Relaxed structures: Sn(100) on ZnTiO3(10−14) (ilmenite structure)

The metal film is strained to fit the substrate, and the learned potential PET-MAD placed it. DFT then relaxed the substrate's upper half and the film's two nearest planes, with the rest of the film rigid.

The strained film alone (48 Sn atoms), relaxed in r2SCAN+rVV10:
48
Lattice="-3.3072 -8.3677 0 11.8428 -4.1839 0 0 0 32.8853" pbc="T T F"
Sn 7.778 -11.088 18.28
Sn 4.828 -10.03 18.291
Sn 1.851 -9.021 18.311
Sn 8.611 -8.199 18.293
Sn -1.087 -7.929 18.295
Sn 5.674 -7.139 18.294
Sn 2.687 -6.134 18.265
Sn 10.099 -5.568 18.297
Sn -0.27 -5.031 18.306
Sn 7.143 -4.501 18.271
Sn 4.159 -3.493 18.272
Sn 1.218 -2.403 18.269
Sn 1.302 -0.926 21.038
Sn 8.493 -9.56 21.072
Sn 5.422 -8.735 21.06
Sn 2.59 -7.421 21.074
Sn 9.597 -6.752 21.085
Sn -0.498 -6.654 21.078
Sn 6.555 -5.939 21.063
Sn 3.689 -4.612 21.074
Sn 0.635 -3.856 21.07
Sn 10.289 -3.813 21.07
Sn 7.233 -3.003 21.06
Sn 4.393 -1.68 21.113
Sn 7.61 -11.348 24.019
Sn 4.926 -9.604 24.019
Sn 1.689 -9.256 24.019
Sn 8.713 -8.558 24.019
Sn -0.996 -7.513 24.019
Sn 6.028 -6.815 24.019
Sn 2.791 -6.467 24.019
Sn 9.815 -5.769 24.019
Sn 0.106 -4.723 24.019
Sn 7.13 -4.026 24.019
Sn 3.894 -3.677 24.019
Sn 1.209 -1.934 24.019
Sn 7.335 -12.045 26.953
Sn 1.414 -9.953 26.953
Sn 8.437 -9.256 26.953
Sn 5.201 -8.907 26.953
Sn 2.516 -7.164 26.953
Sn -0.72 -6.815 26.953
Sn 9.54 -6.467 26.953
Sn 6.303 -6.118 26.953
Sn 3.618 -4.375 26.953
Sn 0.382 -4.026 26.953
Sn 7.406 -3.329 26.953
Sn 1.484 -1.237 26.953

The substrate's slab alone (72 O, 24 Ti and 24 Zn atoms), relaxed in r2SCAN+rVV10:
120
Lattice="-3.3072 -8.3677 0 11.8428 -4.1839 0 0 0 32.8853" pbc="T T F"
O -1.112 -8.775 5.5
O 7.886 -8.775 5.5
O 5.04 -4.591 5.5
O 5.176 -9.583 6.198
O -1.511 -6.246 6.19
O 7.486 -6.246 6.19
O 2.331 -5.399 6.198
O 11.329 -5.399 6.198
O 4.641 -2.062 6.19
Ti -2.61 -8.197 6.454
Ti 6.387 -8.197 6.454
Ti 3.542 -4.013 6.454
Zn 3.22 -10.2 6.655
Zn 0.375 -6.016 6.655
Zn 9.373 -6.016 6.655
Ti -0.009 -9.374 6.8
Ti 8.988 -9.374 6.8
Ti 6.143 -5.191 6.8
Zn 5.952 -11.19 7.048
O 7.918 -11.068 7.012
Zn 3.107 -7.007 7.048
O 5.073 -6.884 7.012
Zn 0.262 -2.823 7.048
O 2.227 -2.7 7.012
O 1.068 -7.768 7.207
O 10.065 -7.768 7.207
O 7.22 -3.585 7.207
O -1.706 -8.584 7.992
O 7.292 -8.584 7.992
O 4.447 -4.4 7.992
O 3.211 -8.891 8.17
O 0.366 -4.707 8.17
O 9.363 -4.707 8.17
O 9.52 -9.738 8.869
O 6.675 -5.554 8.869
O 3.83 -1.37 8.869
O 5.48 -10.578 8.982
O 2.635 -6.394 8.982
O -0.21 -2.211 8.982
Ti 1.51 -8.191 9.166
Ti -1.335 -4.007 9.166
Ti 7.662 -4.007 9.166
Zn 7.462 -10.255 9.307
Zn 4.616 -6.072 9.307
Zn 1.771 -1.888 9.307
Zn -1.666 -7.312 9.562
Zn 7.331 -7.312 9.562
Zn 4.486 -3.128 9.562
Ti 4.204 -9.401 9.673
Ti 1.358 -5.218 9.673
Ti 10.356 -5.218 9.673
O 0.282 -6.983 9.889
O 9.279 -6.983 9.889
O 6.434 -2.799 9.889
O 8.076 -12.04 9.955
O 5.231 -7.856 9.955
O 2.385 -3.672 9.955
O 2.558 -8.621 10.688
O -0.287 -4.437 10.688
O 8.71 -4.438 10.688
O 7.447 -9.01 10.913
O 4.602 -4.826 10.913
O 1.757 -0.642 10.913
O 4.767 -9.815 11.619
O 1.922 -5.631 11.619
O 10.919 -5.631 11.619
O -2.135 -6.493 11.696
O 6.863 -6.493 11.696
O 4.018 -2.309 11.696
Ti -3.207 -8.265 11.909
Ti 5.791 -8.265 11.909
Ti 2.946 -4.082 11.909
Zn 2.66 -10.356 12.02
Zn -0.185 -6.172 12.02
Zn 8.812 -6.172 12.02
Zn 2.533 -7.417 12.266
Zn -0.312 -3.233 12.266
Zn 8.685 -3.233 12.266
Ti 8.487 -9.471 12.426
Ti 5.642 -5.287 12.426
Ti 2.797 -1.104 12.426
O 7.356 -11.268 12.594
O 4.511 -7.084 12.594
O 1.665 -2.9 12.594
O 0.479 -7.922 12.718
O 9.476 -7.922 12.718
O 6.631 -3.739 12.718
O 6.776 -8.773 13.418
O 3.93 -4.59 13.418
O 1.085 -0.406 13.418
O 2.703 -9.08 13.589
O -0.142 -4.896 13.589
O 8.855 -4.896 13.589
O 8.925 -9.893 14.378
O 6.079 -5.71 14.378
O 3.234 -1.526 14.378
Zn 6.883 -10.657 14.531
Zn 4.038 -6.473 14.531
Zn 1.193 -2.289 14.531
O 4.92 -10.777 14.578
O 2.074 -6.593 14.578
O -0.771 -2.41 14.578
Ti 1.005 -8.285 14.785
Ti 10.002 -8.285 14.785
Ti 7.157 -4.102 14.785
Zn -2.228 -7.464 14.933
Zn 6.77 -7.464 14.933
Zn 3.925 -3.28 14.933
Ti 3.605 -9.464 15.129
Ti 0.76 -5.281 15.129
Ti 9.758 -5.281 15.129
O 4.815 -8.078 15.386
O -0.341 -7.234 15.395
O 8.656 -7.234 15.395
O 1.97 -3.894 15.386
O 10.967 -3.894 15.386
O 5.811 -3.05 15.395
O 2.107 -8.889 16.084
O -0.738 -4.705 16.084
O 8.26 -4.705 16.084

The strained film alone (48 Sn atoms), relaxed in r2SCAN+rVV10:
48
Lattice="-3.3072 -8.3677 0 11.8428 -4.1839 0 0 0 32.8853" pbc="T T F"
Sn 8.128 -11.027 18.48
Sn 5.18 -9.968 18.482
Sn 2.206 -8.936 18.48
Sn 9.23 -8.238 18.48
Sn -0.741 -7.876 18.482
Sn 6.283 -7.179 18.482
Sn 3.309 -6.146 18.48
Sn 10.333 -5.449 18.48
Sn 0.361 -5.087 18.482
Sn 7.385 -4.39 18.482
Sn 4.411 -3.357 18.48
Sn 1.464 -2.298 18.482
Sn 8.741 -9.504 21.272
Sn 5.672 -8.713 21.274
Sn 2.82 -7.412 21.272
Sn 9.844 -6.714 21.273
Sn -0.25 -6.621 21.274
Sn 6.774 -5.924 21.274
Sn 3.922 -4.622 21.272
Sn 10.946 -3.925 21.272
Sn 0.853 -3.832 21.274
Sn 7.877 -3.135 21.274
Sn 5.025 -1.833 21.272
Sn 1.955 -1.043 21.274
Sn 7.998 -11.373 24.206
Sn 5.313 -9.63 24.206
Sn 2.077 -9.281 24.206
Sn 9.1 -8.584 24.206
Sn -0.608 -7.538 24.206
Sn 6.415 -6.84 24.206
Sn 3.179 -6.492 24.206
Sn 10.203 -5.795 24.206
Sn 0.494 -4.749 24.206
Sn 7.518 -4.051 24.206
Sn 4.281 -3.703 24.206
Sn 1.596 -1.959 24.206
Sn 7.723 -12.07 27.14
Sn 1.801 -9.978 27.14
Sn 8.825 -9.281 27.14
Sn 5.588 -8.932 27.14
Sn 2.903 -7.189 27.14
Sn -0.333 -6.84 27.14
Sn 9.927 -6.492 27.14
Sn 6.691 -6.143 27.14
Sn 4.006 -4.4 27.14
Sn 0.769 -4.051 27.14
Sn 7.793 -3.354 27.14
Sn 1.872 -1.262 27.14
